Relaxed surfaces of Nd2GeO5 (P21/c)

Miller indices refer to the conventional cell with roughly a = 9.5 Å, b = 7.3 Å, c = 7.0 Å, beta = 107.9°. A slab's termination, or an adsorbate's site, needn't be the most stable one. Unless it was free, the lattice is the bulk crystal's, which may come from another functional.

A (100) slab with OH added as an adsorbate (4 Ge, 1 H, 8 Nd and 21 O atoms, net moment 1 μB), relaxed in r2SCAN with the first 16 atoms held:
34
Lattice="7.0154 0 0 0 7.2699 0 0 0 22.7049" pbc="T T F"
O 0.815 0.585 6.603
O 4.323 3.05 6.603
O 2.114 5.096 6.587
O 5.622 5.809 6.587
Nd 5.527 0.84 6.849
Nd 2.019 2.795 6.849
Ge 5.397 4.271 7.297
Ge 1.889 6.634 7.297
O 3.254 0.533 7.459
O 6.762 3.102 7.459
O 5.569 0.846 9.098
O 2.062 2.789 9.098
O 5.169 4.552 9.071
O 1.661 6.353 9.071
Nd 3.232 0.903 9.858
Nd 6.739 2.732 9.858
Nd 2.939 4.573 10.344
Nd 6.469 6.364 10.376
O 1.03 0.97 11.136
O 4.397 2.639 11.07
O 0.674 4.495 11.12
O 4.146 6.432 11.132
O 6.486 6.801 12.748
Ge 4.223 2.919 12.817
O 2.968 4.172 12.846
Ge 0.839 0.688 12.915
O 5.509 4.157 12.99
Nd 0.727 4.541 13.434
Nd 4.259 6.443 13.42
O 1.947 6.734 13.553
O 4.186 1.495 13.727
O 0.671 2.213 13.672
O 5.681 5.018 14.999
H 5.375 4.215 15.44

A (100) slab with OH added as an adsorbate (4 Ge, 1 H, 8 Nd and 21 O atoms, net moment 1 μB), relaxed in r2SCAN with the first 16 atoms held:
34
Lattice="7.0154 0 0 0 7.2699 0 0 0 22.7049" pbc="T T F"
O 0.815 0.585 6.603
O 4.323 3.05 6.603
O 2.114 5.096 6.587
O 5.622 5.809 6.587
Nd 5.527 0.84 6.849
Nd 2.019 2.795 6.849
Ge 5.397 4.271 7.297
Ge 1.889 6.634 7.297
O 3.254 0.533 7.459
O 6.762 3.102 7.459
O 5.569 0.846 9.098
O 2.062 2.789 9.098
O 5.169 4.552 9.071
O 1.661 6.353 9.071
Nd 3.232 0.903 9.858
Nd 6.739 2.732 9.858
Nd 2.969 4.579 10.374
Nd 6.56 6.351 10.373
O 4.453 2.698 11.149
O 4.381 6.34 11.076
O 0.61 1.104 11.215
O 0.638 4.408 11.176
O 2.168 7.091 11.875
O 2.977 4.225 12.802
Ge 4.291 2.979 12.922
Ge 0.921 0.522 13.022
O 6.607 6.601 12.952
Nd 4.241 6.437 13.294
Nd 0.704 4.325 13.427
O 5.429 4.137 13.603
O 4.139 1.445 13.674
O 0.856 2.031 13.83
O 1.856 6.6 14.385
H 1.796 7.065 15.226

A (100) slab (4 Ge, 8 Nd and 20 O atoms), relaxed in r2SCAN with the first 16 atoms held:
32
Lattice="7.0154 0 0 0 7.2699 0 0 0 22.7049" pbc="T T F"
O 0.815 0.585 6.603
O 4.323 3.05 6.603
O 2.114 5.096 6.587
O 5.622 5.809 6.587
Nd 5.527 0.84 6.849
Nd 2.019 2.795 6.849
Ge 5.397 4.271 7.297
Ge 1.889 6.634 7.297
O 3.254 0.533 7.459
O 6.762 3.102 7.459
O 5.569 0.846 9.098
O 2.062 2.789 9.098
O 5.169 4.552 9.071
O 1.661 6.353 9.071
Nd 3.232 0.903 9.858
Nd 6.739 2.732 9.858
Nd 2.965 4.538 10.348
Nd 6.473 6.366 10.348
O 1.029 0.915 11.136
O 4.536 2.72 11.136
O 0.627 4.481 11.108
O 4.136 6.424 11.107
O 2.941 4.169 12.748
O 6.448 6.736 12.747
Ge 0.799 0.635 12.911
Ge 4.306 3 12.911
Nd 0.669 4.474 13.358
Nd 4.177 6.431 13.357
O 4.081 1.463 13.621
O 0.576 2.172 13.621
O 5.38 4.223 13.604
O 1.872 6.682 13.605

A (100) slab (4 Ge, 8 Nd and 20 O atoms), relaxed in HSE06+D4 with the first 16 atoms held:
32
Lattice="7.0154 0 0 0 7.2699 0 0 0 22.7049" pbc="T T F"
O 0.815 0.585 6.603
O 4.323 3.05 6.603
O 2.114 5.096 6.587
O 5.622 5.809 6.587
Nd 5.527 0.84 6.849
Nd 2.019 2.795 6.849
Ge 5.397 4.271 7.297
Ge 1.889 6.634 7.297
O 3.254 0.533 7.459
O 6.762 3.102 7.459
O 5.569 0.846 9.098
O 2.062 2.789 9.098
O 5.169 4.552 9.071
O 1.661 6.353 9.071
Nd 3.232 0.903 9.858
Nd 6.739 2.732 9.858
Nd 2.963 4.54 10.32
Nd 6.471 6.364 10.32
O 1.019 0.911 11.102
O 4.527 2.724 11.102
O 0.628 4.486 11.072
O 4.136 6.419 11.072
O 2.937 4.17 12.706
O 6.445 6.735 12.706
Ge 0.793 0.631 12.871
Ge 4.301 3.004 12.871
Nd 0.667 4.469 13.307
Nd 4.175 6.436 13.307
O 4.084 1.463 13.569
O 0.576 2.172 13.569
O 5.379 4.226 13.551
O 1.872 6.679 13.551

A (100) slab with OH added as an adsorbate (4 Ge, 1 H, 8 Nd and 21 O atoms, net moment 1 μB), relaxed in HSE06+D4 with the first 16 atoms held:
34
Lattice="7.0154 0 0 0 7.2699 0 0 0 22.7049" pbc="T T F"
O 0.815 0.585 6.603
O 4.323 3.05 6.603
O 2.114 5.096 6.587
O 5.622 5.809 6.587
Nd 5.527 0.84 6.849
Nd 2.019 2.795 6.849
Ge 5.397 4.271 7.297
Ge 1.889 6.634 7.297
O 3.254 0.533 7.459
O 6.762 3.102 7.459
O 5.569 0.846 9.098
O 2.062 2.789 9.098
O 5.169 4.552 9.071
O 1.661 6.353 9.071
Nd 3.232 0.903 9.858
Nd 6.739 2.732 9.858
Nd 2.932 4.573 10.315
Nd 6.464 6.362 10.344
O 4.387 2.644 11.046
O 1.018 0.968 11.102
O 0.669 4.498 11.088
O 4.141 6.426 11.1
O 6.472 6.804 12.703
Ge 4.209 2.923 12.785
O 2.96 4.175 12.807
Ge 0.826 0.684 12.872
O 5.498 4.153 12.978
Nd 0.722 4.537 13.379
Nd 4.246 6.452 13.37
O 1.933 6.731 13.501
O 0.666 2.213 13.617
O 4.166 1.494 13.681
O 5.677 5.02 14.936
H 5.381 4.225 15.392
